Relaxed structures from a DFT study of atomic H adsorbed on Mo(321)

They can include metastable forms and reference structures, such as a clean host or a free molecule. Learned potentials proposed many of the starting structures, and made any amorphous part.

A slab (HMo66), relaxed in rev-vdW-DF2 with the first 30 atoms held:
67
Lattice="9.9571 0 0 -1.9914 11.1768 0 0 0 22.5" pbc="T T F"
Mo 0 0 6
Mo 7.966 1.863 6
Mo 5.974 3.726 6
Mo 3.983 5.588 6
Mo 1.991 7.451 6
Mo 0 9.314 6
Mo 2.987 0.532 6.841
Mo 0.996 2.395 6.841
Mo 8.961 4.258 6.841
Mo 6.97 6.121 6.841
Mo 4.978 7.983 6.841
Mo 2.987 9.846 6.841
Mo 5.974 1.065 7.683
Mo 3.983 2.927 7.683
Mo 1.991 4.79 7.683
Mo 0 6.653 7.683
Mo 7.966 8.516 7.683
Mo 5.974 10.379 7.683
Mo 8.961 1.597 8.525
Mo 6.97 3.46 8.525
Mo 4.978 5.322 8.525
Mo 2.987 7.185 8.525
Mo 0.996 9.048 8.525
Mo -0.996 10.911 8.525
Mo 3.983 0.266 9.366
Mo 1.991 2.129 9.366
Mo 0 3.992 9.366
Mo 7.966 5.854 9.366
Mo 5.974 7.717 9.366
Mo 3.983 9.58 9.366
Mo 6.994 0.787 10.218
Mo 5.001 2.652 10.213
Mo 3.006 4.515 10.214
Mo 1.016 6.38 10.216
Mo -0.977 8.242 10.221
Mo 6.994 10.1 10.225
Mo 0.042 1.306 11.074
Mo 8.005 3.166 11.067
Mo 6.011 5.029 11.064
Mo 4.02 6.893 11.068
Mo 2.029 8.753 11.068
Mo 0.04 10.615 11.073
Mo 3.023 1.841 11.911
Mo 1.032 3.71 11.902
Mo -0.96 5.558 11.903
Mo 7.008 7.423 11.91
Mo 5.016 9.29 11.909
Mo 3.028 11.159 11.899
Mo 7.989 0.521 12.767
Mo 6 2.378 12.773
Mo 4.011 4.24 12.766
Mo 2.021 6.101 12.775
Mo 0.025 7.941 12.772
Mo 7.973 9.824 12.804
Mo 0.979 1.122 13.498
Mo 8.933 2.944 13.485
Mo 6.937 4.816 13.482
Mo 4.946 6.666 13.483
Mo 2.952 8.535 13.482
Mo 0.977 10.367 13.494
Mo 3.964 1.578 14.219
Mo 1.975 3.451 14.229
Mo -0.026 5.286 14.226
Mo 7.944 7.127 14.23
Mo 5.941 9.004 14.223
Mo 3.95 10.898 14.215
H -0.852 10.538 14.301

A slab (HMo66), relaxed in rev-vdW-DF2 with the first 30 atoms held:
67
Lattice="9.9571 0 0 -1.9914 11.1768 0 0 0 22.5" pbc="T T F"
Mo 0 0 6
Mo 7.966 1.863 6
Mo 5.974 3.726 6
Mo 3.983 5.588 6
Mo 1.991 7.451 6
Mo 0 9.314 6
Mo 2.987 0.532 6.841
Mo 0.996 2.395 6.841
Mo 8.961 4.258 6.841
Mo 6.97 6.121 6.841
Mo 4.978 7.983 6.841
Mo 2.987 9.846 6.841
Mo 5.974 1.065 7.683
Mo 3.983 2.927 7.683
Mo 1.991 4.79 7.683
Mo 0 6.653 7.683
Mo 7.966 8.516 7.683
Mo 5.974 10.379 7.683
Mo 8.961 1.597 8.525
Mo 6.97 3.46 8.525
Mo 4.978 5.322 8.525
Mo 2.987 7.185 8.525
Mo 0.996 9.048 8.525
Mo -0.996 10.911 8.525
Mo 3.983 0.266 9.366
Mo 1.991 2.129 9.366
Mo 0 3.992 9.366
Mo 7.966 5.854 9.366
Mo 5.974 7.717 9.366
Mo 3.983 9.58 9.366
Mo 6.992 0.791 10.218
Mo 5 2.655 10.217
Mo 3.012 4.517 10.219
Mo 1.015 6.377 10.22
Mo -0.978 8.239 10.215
Mo 6.989 10.11 10.213
Mo 0.04 1.305 11.069
Mo 8.008 3.167 11.071
Mo 6.015 5.034 11.069
Mo 4.019 6.892 11.068
Mo 2.031 8.755 11.069
Mo 0.038 10.615 11.069
Mo 3.026 1.842 11.91
Mo 1.038 3.704 11.904
Mo -0.964 5.571 11.918
Mo 6.987 7.449 11.876
Mo 5.019 9.296 11.904
Mo 3.023 11.156 11.903
Mo 7.988 0.513 12.772
Mo 5.998 2.382 12.772
Mo 4.006 4.244 12.773
Mo 2.013 6.102 12.776
Mo 0.018 7.965 12.778
Mo 7.987 9.822 12.772
Mo 0.966 1.091 13.482
Mo 8.932 2.949 13.481
Mo 6.947 4.819 13.467
Mo 4.969 6.688 13.476
Mo 2.958 8.541 13.478
Mo 0.964 10.395 13.479
Mo 3.97 1.565 14.218
Mo 1.966 3.444 14.228
Mo 5.988 9.005 14.231
Mo 3.954 10.888 14.216
Mo -0.048 5.299 14.252
Mo 7.975 7.197 14.283
H -1 6.239 15.602

A slab (HMo66), relaxed in rev-vdW-DF2 with the first 30 atoms held:
67
Lattice="9.9571 0 0 -1.9914 11.1768 0 0 0 22.5" pbc="T T F"
Mo 0 0 6
Mo 7.966 1.863 6
Mo 5.974 3.726 6
Mo 3.983 5.588 6
Mo 1.991 7.451 6
Mo 0 9.314 6
Mo 2.987 0.532 6.841
Mo 0.996 2.395 6.841
Mo 8.961 4.258 6.841
Mo 6.97 6.121 6.841
Mo 4.978 7.983 6.841
Mo 2.987 9.846 6.841
Mo 5.974 1.065 7.683
Mo 3.983 2.927 7.683
Mo 1.991 4.79 7.683
Mo 0 6.653 7.683
Mo 7.966 8.516 7.683
Mo 5.974 10.379 7.683
Mo 8.961 1.597 8.525
Mo 6.97 3.46 8.525
Mo 4.978 5.322 8.525
Mo 2.987 7.185 8.525
Mo 0.996 9.048 8.525
Mo -0.996 10.911 8.525
Mo 3.983 0.266 9.366
Mo 1.991 2.129 9.366
Mo 0 3.992 9.366
Mo 7.966 5.854 9.366
Mo 5.974 7.717 9.366
Mo 3.983 9.58 9.366
Mo 6.991 0.788 10.217
Mo 5.001 2.653 10.217
Mo 3.012 4.516 10.22
Mo 1.018 6.377 10.221
Mo -0.973 8.238 10.217
Mo 6.993 10.105 10.213
Mo 0.042 1.308 11.066
Mo 8.005 3.165 11.071
Mo 6.013 5.027 11.07
Mo 4.025 6.892 11.071
Mo 2.029 8.753 11.072
Mo 0.039 10.616 11.069
Mo 3.028 1.841 11.909
Mo 1.042 3.704 11.905
Mo -0.959 5.562 11.914
Mo 7.004 7.438 11.905
Mo 5.019 9.296 11.903
Mo 3.024 11.153 11.902
Mo 7.992 0.513 12.773
Mo 6.005 2.384 12.775
Mo 4.015 4.245 12.772
Mo 2.032 6.102 12.776
Mo 0.016 7.963 12.781
Mo 7.996 9.837 12.766
Mo 0.973 1.082 13.486
Mo 8.942 2.919 13.472
Mo 6.946 4.795 13.508
Mo 4.961 6.687 13.48
Mo 2.952 8.541 13.484
Mo 0.963 10.396 13.48
Mo 3.974 1.569 14.219
Mo 1.97 3.442 14.224
Mo -0.032 5.261 14.228
Mo 7.925 7.199 14.235
Mo 5.961 9.027 14.227
Mo 3.954 10.88 14.219
H 8.153 5.505 15.136

A slab (HMo66), relaxed in rev-vdW-DF2 with the first 30 atoms held:
67
Lattice="9.9571 0 0 -1.9914 11.1768 0 0 0 22.5" pbc="T T F"
Mo 0 0 6
Mo 7.966 1.863 6
Mo 5.974 3.726 6
Mo 3.983 5.588 6
Mo 1.991 7.451 6
Mo 0 9.314 6
Mo 2.987 0.532 6.841
Mo 0.996 2.395 6.841
Mo 8.961 4.258 6.841
Mo 6.97 6.121 6.841
Mo 4.978 7.983 6.841
Mo 2.987 9.846 6.841
Mo 5.974 1.065 7.683
Mo 3.983 2.927 7.683
Mo 1.991 4.79 7.683
Mo 0 6.653 7.683
Mo 7.966 8.516 7.683
Mo 5.974 10.379 7.683
Mo 8.961 1.597 8.525
Mo 6.97 3.46 8.525
Mo 4.978 5.322 8.525
Mo 2.987 7.185 8.525
Mo 0.996 9.048 8.525
Mo -0.996 10.911 8.525
Mo 3.983 0.266 9.366
Mo 1.991 2.129 9.366
Mo 0 3.992 9.366
Mo 7.966 5.854 9.366
Mo 5.974 7.717 9.366
Mo 3.983 9.58 9.366
Mo 6.989 0.788 10.217
Mo 5.004 2.647 10.223
Mo 3.013 4.511 10.224
Mo 1.018 6.374 10.216
Mo -0.977 8.242 10.213
Mo 6.989 10.104 10.216
Mo 0.037 1.301 11.065
Mo 8.004 3.167 11.072
Mo 6.015 5.03 11.073
Mo 4.021 6.893 11.069
Mo 2.027 8.756 11.069
Mo 0.036 10.618 11.068
Mo 3.022 1.839 11.909
Mo 1.029 3.706 11.905
Mo -0.951 5.578 11.9
Mo 7.008 7.43 11.908
Mo 5.015 9.29 11.906
Mo 3.025 11.147 11.904
Mo 7.992 0.517 12.777
Mo 6.017 2.365 12.784
Mo 3.991 4.242 12.793
Mo 2.014 6.106 12.777
Mo 0.023 7.968 12.77
Mo 7.989 9.828 12.773
Mo 0.965 1.076 13.483
Mo 8.948 2.941 13.472
Mo 6.933 4.821 13.497
Mo 4.938 6.701 13.482
Mo 2.948 8.545 13.486
Mo 0.958 10.402 13.49
H 5.465 3.629 14.145
Mo 3.948 1.551 14.224
Mo 1.957 3.434 14.225
Mo -0.028 5.302 14.219
Mo 7.946 7.157 14.223
Mo 5.948 9.034 14.225
Mo 3.951 10.869 14.226
